Relaxed point defects in Ti2SiC (P63/mmc)

Each is one defect in a periodic cell, named by the atoms that it adds and removes. Nearby atoms may have rearranged, and its site needn't be the most stable one. Unless it was free, the lattice is the bulk crystal's, which may come from another functional.

One interstitial Na atom (C18NaSi18Ti36), relaxed in r2SCAN with the lattice free:
73
Lattice="9.1851 0.005 0 4.5883 -7.9548 0 0 0 -12.9234" pbc="T T T"
C 7.645 -2.609 -12.915
Ti 6.111 -7.018 -11.894
Ti 4.632 -4.326 -11.877
Ti 12.218 -7.056 -11.833
Ti 9.154 -7.006 -11.753
Ti 7.62 -4.423 -11.823
Ti 10.715 -4.386 -11.726
Ti 3.044 -1.708 -11.724
Ti 6.112 -1.74 -11.724
Ti 9.183 -1.713 -11.724
Si 7.393 -6.279 -9.69
Si 10.792 -6.304 -9.69
Na 4.411 -5.899 -9.69
Si 9.06 -4.303 -9.69
Si 6.331 -3.62 -9.69
Si 3.892 -3.111 -9.69
Si 1.556 -2.644 -9.69
Si 4.683 -0.656 -9.69
Si 7.549 -0.746 -9.69
Si 1.041 -0.358 -9.69
Ti 10.715 -4.386 -7.655
Ti 3.044 -1.708 -7.657
Ti 6.112 -1.74 -7.657
Ti 9.183 -1.713 -7.657
Ti 9.154 -7.006 -7.628
Ti 7.62 -4.423 -7.558
Ti 12.218 -7.056 -7.548
Ti 6.111 -7.018 -7.486
Ti 4.632 -4.326 -7.503
C 10.7 -7.914 -6.45
C 7.645 -2.609 -6.466
C 7.641 -7.907 -6.427
C 13.757 -7.929 -6.39
C 3.057 -5.259 -6.442
C 6.117 -5.256 -6.354
C 9.186 -5.265 -6.425
C 1.523 -2.609 -6.445
C 4.586 -2.594 -6.422
Ti 10.707 -6.134 -5.271
Ti 3.036 -3.488 -5.279
Ti 9.184 -3.484 -5.302
Ti 1.526 -0.867 -5.257
Ti 7.639 -0.864 -5.272
Ti 4.582 -0.836 -5.284
Ti 4.564 -6.149 -5.217
Ti 7.665 -6.142 -5.214
Ti 6.128 -3.468 -5.226
Si 6.09 -7.058 -3.229
Si 12.197 -7.065 -3.229
Si 9.232 -7.044 -3.229
Si 7.711 -4.352 -3.229
Si 4.567 -4.329 -3.229
Si 10.675 -4.33 -3.229
Si 3.068 -1.765 -3.229
Si 9.184 -1.766 -3.229
Si 6.093 -1.674 -3.229
Ti 4.564 -6.149 -1.24
Ti 7.665 -6.142 -1.243
Ti 10.707 -6.134 -1.187
Ti 3.036 -3.488 -1.178
Ti 6.128 -3.468 -1.231
Ti 9.184 -3.484 -1.155
Ti 1.526 -0.867 -1.201
Ti 7.639 -0.864 -1.186
Ti 4.582 -0.836 -1.173
C 13.757 -7.929 -0.067
C 6.117 -5.256 -0.104
C 7.641 -7.907 -0.031
C 10.7 -7.914 -0.007
C 3.057 -5.259 -0.016
C 9.186 -5.265 -0.032
C 1.523 -2.609 -0.012
C 4.586 -2.594 -0.036
